Relaxed structures from a DFT study of these cases:
- an O vacancy with added S near the interface of SiO2 on Si3N4
- an O vacancy near the interface of SiO2 on Si3N4

They can include metastable forms and reference structures, such as a clean host or a free molecule. Learned potentials proposed many of the starting structures, and made any amorphous part.

A periodic cell (H11N81O74SSi97), relaxed in r2SCAN:
264
Lattice="11.3 0 0 0 11.3 0 0.0291 0.0511 25.4063" pbc="T T T"
O 6.297 10.152 0.134
Si 6.864 8.631 0.238
N 1.791 6.477 0.336
Si 3.207 9.741 0.306
O 10.501 10.593 0.315
O 9.003 5.898 0.358
N 10.713 7.87 0.42
Si 9.627 2.261 0.68
O 4.989 5.932 0.785
N 4.18 8.374 0.81
O 11.08 2.954 0.932
N 1.668 9.274 0.872
Si 1.149 2.021 1.048
Si 6.123 4.81 1.075
N 3.772 11.156 1.086
N 8.299 3.106 1.284
Si 3.476 3.836 1.316
Si 5.506 10.922 1.279
Si 10.008 6.619 1.402
N 6.264 1.049 1.613
O 2.555 2.543 1.658
N 5.086 3.522 1.718
N 9.259 0.874 1.818
N 6.625 7.973 1.825
Si 10.618 11.131 1.877
N 11.205 5.511 1.994
Si 1.527 6.137 1.958
Si 7.773 1.604 2.071
N 0.675 0.887 2.209
N 2.717 4.968 2.333
N 7.109 5.292 2.424
Si 5.027 8.423 2.371
Si 1.3 9.195 2.571
Si 5.516 2.168 2.722
Si 8.036 3.902 2.797
N 10.977 9.775 2.849
N 5.203 10.062 2.797
Si 7.394 6.933 2.948
N 9.151 7.112 2.894
H 10.264 9.058 2.944
Si 3.754 11.027 2.882
N 1.477 7.546 3.072
N 7.074 2.557 3.409
Si 10.982 4.616 3.446
H 3.623 6.891 3.47
N 2.381 10.186 3.506
N 4.304 1.273 3.63
N 0.882 3.427 3.736
N 9.494 3.847 3.729
N 4.405 7.49 3.687
Si 0.709 1.696 3.825
Si 2.387 4.245 3.848
H 9.721 1.855 4.082
N 10.465 1.279 4.443
Si 9.66 6.72 4.532
N 11.164 5.996 4.636
N 6.829 7.381 4.581
N 2.42 5.67 4.734
Si 1.345 6.921 4.723
N 1.957 1.141 4.904
N 3.437 3.525 4.992
Si 3.524 1.862 5.107
N 8.442 5.55 5.114
Si 1.894 10.713 5.095
H 7.417 2.458 5.203
Si 5.245 7.209 5.158
Si 9.037 4.015 5.452
N 0.328 10.399 5.667
Si 10.285 0.303 5.775
N 9.272 7.774 5.85
Si 7.79 6.84 5.924
N 8.07 2.704 5.958
Si 3.312 4.987 5.963
N 4.872 5.664 6.023
N 1.854 7.699 6.214
N 3.079 10.14 6.23
N 8.924 10.674 6.269
H 10.87 4.984 6.36
H 5.559 10.674 6.41
N 10.188 4.291 6.647
N 5.069 8.273 6.557
N 4.178 1.531 6.685
Si 3.357 8.522 6.796
Si 9.3 9.077 6.898
Si 4.288 11.126 6.965
N 10.743 0.85 7.306
N 2.286 5.167 7.378
Si 5.796 5.268 7.438
N 7.01 6.55 7.402
Si 0.36 10.631 7.374
Si 7.475 2.486 7.549
N 6.069 3.54 7.652
Si 1.832 6.792 7.745
N 7.702 9.158 7.749
Si 7.988 10.895 7.744
N 6.803 0.867 7.915
Si 6.335 8.133 7.856
N 10.767 9.279 7.958
N 1.635 0.194 8.144
Si 4.683 2.543 8.091
Si 10.266 3.791 8.242
N 0.6 3.151 8.271
N 3.169 7.693 8.328
Si 0.538 1.486 8.41
N 8.934 2.718 8.505
Si 1.969 4.058 8.637
N 4.223 10.836 8.695
N 3.279 3.085 8.888
N 4.906 5.543 8.857
N 0.593 6.946 8.954
Si 5.673 0.363 9.236
N 8.892 11.169 9.178
Si 0.245 8.601 9.315
Si 4.3 7.018 9.448
Si 2.599 10.963 9.436
N 5.626 8.143 9.47
Si 9.407 1.469 9.59
N 10.236 4.85 9.592
H 5.278 4.984 9.617
N 5.107 1.85 9.714
N 1.696 9.55 9.895
N 11.089 1.273 9.973
H 9.384 4.822 10.135
N 1.724 4.821 10.177
Si 0.261 5.73 10.214
N 6.486 10.64 10.292
Si 3.577 2.291 10.424
N 2.406 0.995 10.653
Si 8.073 11.168 10.669
Si 5.89 9.136 10.845
N 10.903 8.673 10.903
N 8.43 1.575 10.983
N 3.861 6.511 11.044
H 8.801 7.024 11.063
Si 0.658 0.888 11.38
Si 2.946 5.019 11.364
Si 1.164 9.222 11.491
N 3.698 3.472 11.718
Si 9.981 7.523 11.78
N 11.181 6.24 11.851
O 7.067 8.741 11.933
N 4.483 9.2 11.916
N 8.775 10.739 12.205
Si 3.764 7.661 12.326
N 0.896 10.689 12.297
N 2.035 8.024 12.427
Si 9.116 1.162 12.473
N 10.785 1.66 12.587
O 2.249 5.408 12.795
O 5.598 4.779 12.917
Si 1.165 6.604 12.948
Si 7.517 9.931 13.001
N 6.198 11.079 13.025
Si 4.571 3.533 13.259
N 9.628 8.147 13.337
Si 4.708 10.282 13.295
H 10.209 8.954 13.543
O 5.578 2.323 13.586
S 3.313 0.484 13.737
O 8.147 1.603 13.717
N 4.651 7.07 13.757
Si 6.006 5.981 13.915
O 7.459 6.762 13.912
Si 1.466 10.788 13.9
Si 6.596 1.157 13.97
O 1.26 2.988 14.146
Si 0.034 1.946 14.162
O 0.845 6.848 14.533
Si 8.431 7.937 14.543
O 3.636 3.696 14.631
O 0.535 0.5 14.725
O 1.396 9.412 14.696
N 7.618 9.451 14.66
N 4.898 9.554 14.871
Si 4.525 7.944 15.239
O 10.279 2.444 15.264
O 6.178 5.168 15.321
Si 2.256 3.256 15.409
O 6.436 0.539 15.479
Si 1.505 8.006 15.476
Si 6.323 10.199 15.631
O 3.047 7.695 15.825
O 9.128 7.755 15.986
O 2.357 1.847 16.258
O 5.627 7.412 16.334
O 1.508 4.34 16.422
Si 6.315 5.974 16.713
Si 10.234 2.078 16.84
O 10.49 5.763 16.829
O 0.807 8.192 16.912
O 8.728 1.63 17.133
O 6.162 9.957 17.239
O 0.026 0.984 17.297
O 7.811 6.088 17.335
Si 9.296 6.765 17.25
Si 1.632 0.89 17.398
Si 0.232 4.675 17.421
O 1.914 10.567 17.481
O 10.615 3.381 17.693
O 5.441 5.146 17.749
Si 1.189 9.237 18.109
O 4.646 2.802 18.354
Si 7.952 1.808 18.529
O 7.244 3.264 18.596
Si 5.824 10.776 18.605
O 4.364 0.165 18.734
O 6.824 0.71 18.68
Si 5.766 3.917 18.732
O 9.658 7.475 18.678
O 11.059 9.688 18.728
O 2.232 1.558 18.752
O 0.666 5.181 18.884
Si 3.806 1.642 19.121
O 2.075 8.41 19.213
Si 9.958 8.826 19.548
O 9.039 1.493 19.677
O 8.539 9.56 19.764
O 6.015 9.853 19.93
O 5.706 4.615 20.18
O 3.825 6.568 20.214
Si 0.752 4.993 20.491
Si 2.499 7.481 20.494
O 3.926 2.113 20.663
O 1.843 3.817 20.706
Si 7.355 9.847 20.849
O 1.316 6.452 20.97
Si 4.821 5.614 21.091
O 10.593 8.738 21.052
Si 8.963 0.995 21.215
O 10.656 4.552 21.255
Si 3.129 3.243 21.502
O 7.658 11.333 21.477
O 10.232 0.064 21.582
O 2.892 8.473 21.725
O 8.955 2.417 21.999
O 3.976 4.545 21.98
O 5.788 6.532 21.979
O 7.254 8.72 22.009
Si 10.829 9.962 22.124
Si 10.037 3.559 22.428
O 1.108 10.27 22.354
O 2.647 2.451 22.801
Si 6.802 7.409 22.874
O 11.273 2.681 22.97
Si 2.182 9.22 22.96
O 8.09 6.5 23.274
O 10.117 9.473 23.487
Si 1.391 2.932 23.665
O 9.324 4.335 23.666
O 1.437 4.615 23.738
O 1.267 8.156 23.783
O 3.666 6.552 23.994
O 3.211 9.844 24.06
Si 8.329 5.367 24.424
N 6.101 7.793 24.389
Si 2.529 5.505 24.566
H 9.533 1.829 24.714
O 1.483 1.873 24.892
O 6.914 4.774 25.008
Si 4.691 7.174 25.127
Si 9.954 9.274 25.078
O 3.349 4.243 25.173
O 8.436 8.888 25.346
Si 1.069 7.996 25.376

A periodic cell (H11N81O74SSi97, charge +1, net moment 1 μB), relaxed in r2SCAN:
264
Lattice="11.3 0 0 0 11.3 0 0.0291 0.0511 25.4063" pbc="T T T"
O 6.305 10.139 0.138
Si 6.873 8.62 0.238
N 1.802 6.475 0.331
Si 3.209 9.733 0.303
O 10.508 10.585 0.307
O 8.999 5.889 0.373
N 10.719 7.865 0.426
Si 9.643 2.243 0.662
O 4.99 5.935 0.797
N 4.188 8.368 0.816
O 11.079 2.955 0.942
N 1.671 9.269 0.873
Si 1.151 2.02 1.048
Si 6.114 4.803 1.066
N 3.772 11.146 1.091
N 8.299 3.077 1.245
Si 3.478 3.829 1.312
Si 5.502 10.906 1.274
Si 10.022 6.61 1.394
N 6.255 1.037 1.6
O 2.552 2.542 1.669
N 5.088 3.514 1.718
N 9.27 0.863 1.834
N 6.639 7.967 1.839
Si 10.631 11.115 1.862
Si 7.768 1.58 2.039
N 11.222 5.517 1.992
Si 1.547 6.14 1.951
N 0.668 0.89 2.217
N 2.729 4.966 2.332
N 7.115 5.27 2.419
Si 5.034 8.413 2.372
Si 1.31 9.192 2.569
Si 5.518 2.156 2.714
Si 8.039 3.873 2.743
N 5.208 10.052 2.802
Si 7.409 6.907 2.929
N 9.16 7.074 2.923
H 10.271 9.051 2.926
N 10.983 9.77 2.853
Si 3.759 11.018 2.884
N 1.496 7.545 3.069
N 7.089 2.54 3.387
Si 10.993 4.629 3.434
H 3.69 6.835 3.469
N 2.384 10.185 3.51
N 4.309 1.266 3.632
N 0.882 3.439 3.745
N 9.481 3.883 3.698
N 4.443 7.468 3.698
Si 0.707 1.705 3.826
Si 2.397 4.247 3.845
H 9.691 1.538 3.856
N 10.46 1.325 4.47
N 11.191 5.999 4.647
Si 9.703 6.744 4.555
N 6.878 7.239 4.606
N 2.446 5.673 4.731
Si 1.378 6.928 4.716
N 1.951 1.145 4.907
N 3.438 3.52 4.994
Si 3.525 1.857 5.106
Si 1.895 10.714 5.094
H 7.401 2.398 5.192
Si 5.263 7.16 5.174
N 8.555 5.521 5.284
Si 9.055 3.895 5.396
N 0.332 10.394 5.672
Si 10.29 0.301 5.771
N 8.048 2.658 5.949
N 9.284 7.787 5.868
Si 3.316 4.977 5.967
N 4.879 5.646 6.047
Si 7.827 6.841 5.997
N 1.871 7.708 6.203
N 3.088 10.146 6.228
H 10.932 4.895 6.272
N 8.924 10.681 6.27
H 5.561 10.667 6.432
N 5.095 8.262 6.542
N 10.221 4.239 6.595
N 4.181 1.532 6.684
Si 3.375 8.527 6.782
Si 9.314 9.099 6.919
Si 4.289 11.132 6.975
N 10.75 0.865 7.29
N 2.279 5.177 7.371
N 7.014 6.549 7.444
Si 0.371 10.644 7.375
Si 5.795 5.263 7.469
Si 7.455 2.48 7.552
N 6.064 3.539 7.658
Si 1.84 6.81 7.738
N 7.711 9.163 7.757
Si 7.985 10.905 7.751
N 6.796 0.87 7.921
Si 6.34 8.142 7.878
N 10.772 9.299 7.965
N 1.636 0.216 8.146
Si 4.667 2.544 8.093
N 0.568 3.185 8.242
Si 10.239 3.815 8.254
N 3.187 7.7 8.314
Si 0.531 1.501 8.402
N 8.921 2.738 8.494
Si 1.963 4.08 8.636
N 4.218 10.843 8.702
N 3.253 3.082 8.879
N 4.898 5.542 8.877
N 0.604 6.967 8.944
Si 5.663 0.371 9.248
N 8.896 11.191 9.177
Si 0.251 8.619 9.321
Si 2.594 10.978 9.445
Si 4.298 7.027 9.459
N 5.624 8.153 9.478
Si 9.4 1.493 9.595
N 10.211 4.906 9.559
H 5.261 4.986 9.645
N 5.092 1.861 9.713
N 1.696 9.563 9.893
N 11.09 1.319 9.966
H 9.354 4.907 10.095
N 1.704 4.824 10.173
Si 0.256 5.759 10.208
N 6.489 10.647 10.288
Si 3.564 2.303 10.431
N 2.396 1.009 10.655
Si 8.072 11.183 10.675
N 10.9 8.688 10.9
Si 5.887 9.149 10.859
N 8.425 1.593 10.982
N 3.84 6.524 11.044
H 8.794 7.046 11.052
Si 0.65 0.909 11.388
Si 2.932 5.029 11.369
Si 1.16 9.238 11.496
N 3.686 3.486 11.714
N 11.17 6.256 11.839
Si 9.97 7.543 11.779
O 7.071 8.756 11.934
N 4.478 9.211 11.916
N 8.772 10.758 12.206
Si 3.755 7.674 12.333
N 0.887 10.707 12.292
N 2.025 8.036 12.424
Si 9.109 1.181 12.479
N 10.779 1.682 12.583
O 2.228 5.416 12.791
O 5.583 4.792 12.911
Si 1.151 6.618 12.949
Si 7.517 9.944 13.009
N 6.195 11.09 13.021
Si 4.563 3.545 13.265
N 9.617 8.159 13.335
Si 4.704 10.293 13.302
O 5.568 2.332 13.577
H 10.218 8.947 13.562
S 3.305 0.492 13.735
O 8.137 1.621 13.715
N 4.64 7.08 13.755
Si 5.997 5.991 13.916
O 7.447 6.776 13.905
Si 1.455 10.8 13.902
Si 6.587 1.168 13.973
O 1.255 2.999 14.147
Si 0.026 1.963 14.166
O 0.828 6.861 14.53
Si 8.422 7.943 14.545
O 3.626 3.706 14.629
O 0.52 0.51 14.718
O 1.376 9.419 14.687
N 7.615 9.462 14.664
N 4.896 9.562 14.872
Si 4.516 7.953 15.242
O 10.267 2.453 15.265
O 6.17 5.176 15.317
Si 2.248 3.263 15.415
O 6.427 0.548 15.478
Si 1.491 8.017 15.477
Si 6.319 10.208 15.639
O 3.034 7.708 15.817
O 9.127 7.757 15.981
O 2.351 1.849 16.254
O 5.617 7.415 16.332
O 1.5 4.345 16.427
Si 6.308 5.978 16.714
Si 10.226 2.081 16.843
O 10.486 5.767 16.831
O 0.796 8.201 16.912
O 8.722 1.625 17.136
Si 9.291 6.769 17.249
O 6.16 9.962 17.242
O 0.022 0.989 17.291
O 7.804 6.096 17.33
Si 1.628 0.895 17.399
Si 0.224 4.677 17.427
O 1.91 10.572 17.479
O 10.605 3.384 17.696
O 5.436 5.147 17.747
Si 1.184 9.244 18.111
O 4.642 2.801 18.351
Si 7.947 1.81 18.533
O 7.241 3.266 18.593
Si 5.819 10.778 18.612
O 4.358 0.164 18.737
O 6.819 0.711 18.689
Si 5.762 3.916 18.729
O 9.653 7.481 18.675
O 11.055 9.696 18.731
O 2.228 1.563 18.751
O 0.659 5.181 18.89
Si 3.803 1.643 19.119
O 2.07 8.41 19.211
Si 9.954 8.83 19.546
O 9.033 1.498 19.684
O 8.536 9.563 19.771
O 6.011 9.851 19.935
O 5.7 4.613 20.179
O 3.826 6.572 20.217
Si 0.748 4.994 20.495
Si 2.497 7.481 20.49
O 3.924 2.115 20.662
O 1.835 3.814 20.717
Si 7.35 9.848 20.852
O 1.317 6.452 20.974
Si 4.819 5.612 21.089
O 10.594 8.738 21.051
Si 8.955 0.995 21.218
O 10.653 4.554 21.268
Si 3.128 3.242 21.501
O 7.653 11.331 21.485
O 10.227 0.066 21.59
O 2.889 8.475 21.724
O 8.949 2.415 22.01
O 3.971 4.548 21.983
O 5.79 6.522 21.987
O 7.253 8.718 22.016
Si 10.825 9.963 22.119
Si 10.035 3.554 22.43
O 1.102 10.273 22.366
O 2.651 2.449 22.805
Si 6.806 7.403 22.869
O 11.269 2.674 22.978
Si 2.179 9.221 22.955
O 8.098 6.499 23.282
O 10.111 9.462 23.483
Si 1.391 2.925 23.659
O 9.329 4.323 23.685
O 1.436 4.607 23.747
O 1.266 8.155 23.783
O 3.674 6.548 23.993
O 3.213 9.834 24.062
Si 8.332 5.362 24.424
N 6.111 7.78 24.397
Si 2.536 5.498 24.556
H 9.569 1.778 24.708
O 1.483 1.87 24.896
O 6.914 4.773 25.011
Si 4.696 7.169 25.124
Si 9.958 9.264 25.068
O 3.36 4.239 25.172
Si 1.075 7.991 25.371
O 8.447 8.881 25.371

A periodic cell (H11N81O74SSi97, charge +2), relaxed in r2SCAN:
264
Lattice="11.3 0 0 0 11.3 0 0.0291 0.0511 25.4063" pbc="T T T"
O 6.304 10.141 0.128
Si 6.877 8.623 0.228
N 1.806 6.475 0.326
Si 3.209 9.732 0.292
O 10.517 10.588 0.31
O 8.998 5.892 0.372
N 10.723 7.869 0.423
Si 9.646 2.25 0.659
O 4.992 5.939 0.798
N 4.189 8.369 0.805
O 11.084 2.958 0.949
N 1.677 9.268 0.872
Si 1.155 2.025 1.045
Si 6.117 4.807 1.062
N 3.777 11.145 1.091
N 8.303 3.083 1.249
Si 3.482 3.832 1.309
Si 5.511 10.914 1.263
Si 10.023 6.614 1.387
N 6.262 1.039 1.605
O 2.557 2.544 1.671
N 5.091 3.518 1.72
N 9.276 0.868 1.833
N 6.637 7.972 1.834
Si 1.548 6.139 1.944
Si 10.634 11.12 1.862
Si 7.777 1.586 2.042
N 11.222 5.521 1.991
N 0.677 0.891 2.217
N 2.733 4.97 2.333
N 7.114 5.275 2.421
Si 5.03 8.407 2.357
Si 1.312 9.192 2.564
Si 5.524 2.163 2.713
Si 8.042 3.88 2.747
N 5.199 10.052 2.788
Si 7.412 6.912 2.919
N 9.16 7.083 2.916
H 10.276 9.054 2.922
N 10.988 9.774 2.856
Si 3.757 11.029 2.881
N 1.498 7.546 3.069
N 7.093 2.543 3.391
Si 10.994 4.628 3.429
H 3.669 6.848 3.454
N 2.388 10.187 3.508
N 4.313 1.268 3.633
N 0.886 3.441 3.746
N 9.485 3.883 3.701
N 4.433 7.467 3.687
Si 0.712 1.709 3.82
Si 2.398 4.249 3.841
H 9.692 1.584 3.878
N 10.467 1.323 4.466
Si 9.695 6.739 4.546
N 11.187 6 4.647
N 6.865 7.264 4.603
N 2.441 5.673 4.736
Si 1.369 6.926 4.709
N 1.954 1.148 4.908
N 3.44 3.521 4.997
Si 3.529 1.858 5.102
Si 1.897 10.719 5.085
H 7.407 2.417 5.185
Si 5.252 7.151 5.156
N 8.539 5.533 5.259
Si 9.058 3.921 5.402
N 0.336 10.395 5.672
Si 10.294 0.303 5.764
N 8.053 2.673 5.947
N 9.278 7.795 5.859
Si 3.31 4.973 5.965
N 4.874 5.65 6.046
Si 7.824 6.842 5.985
N 1.863 7.706 6.207
N 3.087 10.149 6.229
H 10.933 4.898 6.28
N 8.93 10.686 6.276
H 5.562 10.641 6.445
N 5.077 8.24 6.549
N 10.238 4.223 6.596
N 4.189 1.528 6.683
Si 3.355 8.532 6.778
Si 9.315 9.098 6.913
Si 4.29 11.13 6.979
N 10.759 0.866 7.286
N 2.28 5.175 7.376
N 7.014 6.551 7.438
Si 0.375 10.642 7.372
Si 7.46 2.485 7.544
Si 5.799 5.263 7.466
N 6.063 3.54 7.656
Si 1.831 6.805 7.736
Si 7.989 10.906 7.75
N 7.71 9.166 7.755
N 6.802 0.87 7.923
Si 6.352 8.135 7.887
N 10.772 9.302 7.967
Si 4.671 2.543 8.092
N 1.637 0.209 8.157
Si 10.237 3.818 8.246
N 0.57 3.18 8.268
N 3.182 7.704 8.318
Si 0.532 1.496 8.406
N 8.92 2.74 8.496
Si 1.968 4.081 8.645
N 4.22 10.843 8.706
N 3.257 3.079 8.881
N 4.896 5.544 8.871
N 0.601 6.965 8.945
Si 5.669 0.371 9.25
N 8.897 11.195 9.181
Si 0.251 8.617 9.321
Si 4.301 7.025 9.463
N 5.627 8.15 9.478
Si 2.603 10.977 9.45
Si 9.394 1.502 9.6
N 10.211 4.904 9.559
H 5.251 4.98 9.637
N 5.096 1.86 9.714
N 1.707 9.553 9.894
N 11.089 1.312 9.966
H 9.352 4.906 10.093
N 1.705 4.826 10.177
Si 0.253 5.757 10.21
N 6.493 10.645 10.288
Si 3.572 2.306 10.435
N 2.402 1.008 10.666
Si 8.072 11.184 10.682
N 10.909 8.688 10.905
Si 5.895 9.145 10.857
N 8.421 1.594 10.986
N 3.841 6.52 11.044
H 8.796 7.054 11.05
Si 0.646 0.912 11.397
Si 2.933 5.025 11.375
Si 1.169 9.23 11.5
N 3.687 3.484 11.718
N 11.173 6.262 11.84
Si 9.968 7.546 11.786
O 7.076 8.752 11.931
N 4.481 9.205 11.908
N 8.773 10.759 12.211
Si 3.76 7.668 12.336
N 0.891 10.704 12.291
N 2.031 8.033 12.432
Si 9.108 1.185 12.484
N 10.779 1.684 12.583
O 2.231 5.416 12.796
O 5.582 4.789 12.918
Si 1.151 6.614 12.957
Si 7.522 9.936 13.011
N 6.196 11.085 13.018
Si 4.561 3.544 13.274
N 9.612 8.164 13.339
Si 4.713 10.28 13.287
O 5.555 2.317 13.57
H 10.236 8.926 13.591
S 3.294 0.46 13.746
O 8.133 1.623 13.716
N 4.649 7.084 13.756
Si 6.004 5.985 13.923
O 7.452 6.771 13.899
Si 1.422 10.782 13.913
Si 6.585 1.168 13.972
O 1.264 2.989 14.143
Si 0.023 1.969 14.171
O 0.82 6.851 14.533
O 3.626 3.701 14.634
Si 8.422 7.932 14.554
O 0.502 0.507 14.715
O 1.333 9.403 14.688
N 7.599 9.449 14.666
N 4.894 9.562 14.866
Si 4.511 7.944 15.249
O 10.266 2.462 15.266
O 6.173 5.176 15.323
Si 2.247 3.255 15.423
O 6.423 0.545 15.474
Si 1.472 8.005 15.489
Si 6.32 10.21 15.653
O 3.025 7.717 15.806
O 9.132 7.754 15.983
O 2.353 1.832 16.244
O 5.613 7.415 16.332
O 1.496 4.333 16.429
Si 6.307 5.977 16.724
Si 10.221 2.082 16.846
O 10.485 5.763 16.833
O 0.792 8.19 16.925
O 8.717 1.624 17.13
O 6.141 9.96 17.245
O 0.02 0.988 17.281
O 7.802 6.102 17.333
Si 9.294 6.766 17.259
Si 1.624 0.889 17.402
Si 0.221 4.673 17.436
O 1.906 10.565 17.472
O 10.602 3.381 17.702
O 5.427 5.147 17.749
Si 1.182 9.242 18.121
O 4.634 2.8 18.345
Si 7.941 1.809 18.529
O 7.234 3.266 18.583
Si 5.809 10.779 18.621
O 4.348 0.164 18.738
O 6.813 0.709 18.677
O 2.222 1.565 18.748
Si 5.754 3.913 18.729
O 9.655 7.482 18.679
O 11.053 9.698 18.733
O 0.661 5.181 18.893
Si 3.797 1.645 19.12
O 2.074 8.41 19.213
Si 9.951 8.832 19.55
O 9.026 1.499 19.679
O 8.532 9.563 19.767
O 6.007 9.852 19.939
O 5.697 4.607 20.179
O 3.829 6.571 20.218
Si 0.751 4.996 20.5
Si 2.502 7.48 20.493
O 3.923 2.116 20.661
O 1.836 3.815 20.72
Si 7.35 9.85 20.853
O 1.319 6.454 20.977
Si 4.82 5.609 21.091
O 10.591 8.742 21.053
Si 8.952 0.999 21.215
O 10.655 4.557 21.27
Si 3.13 3.242 21.504
O 7.651 11.334 21.483
O 10.224 0.071 21.586
O 2.894 8.478 21.722
O 8.947 2.42 22.006
O 3.972 4.548 21.988
O 5.795 6.519 21.985
O 7.256 8.72 22.015
Si 10.824 9.97 22.116
Si 10.035 3.554 22.428
O 1.102 10.279 22.361
O 2.654 2.446 22.806
Si 6.812 7.401 22.862
Si 2.18 9.228 22.947
O 11.267 2.671 22.977
O 8.103 6.501 23.281
O 10.113 9.47 23.483
Si 1.39 2.921 23.654
O 9.333 4.321 23.689
O 1.436 4.604 23.747
O 1.272 8.16 23.779
O 3.676 6.547 23.988
O 3.213 9.845 24.057
Si 8.335 5.362 24.42
N 6.117 7.779 24.393
Si 2.538 5.496 24.549
H 9.573 1.784 24.706
O 1.485 1.87 24.896
O 6.917 4.775 25.011
Si 4.7 7.165 25.114
Si 9.963 9.27 25.066
O 3.365 4.242 25.171
Si 1.077 7.99 25.363
O 8.453 8.889 25.38
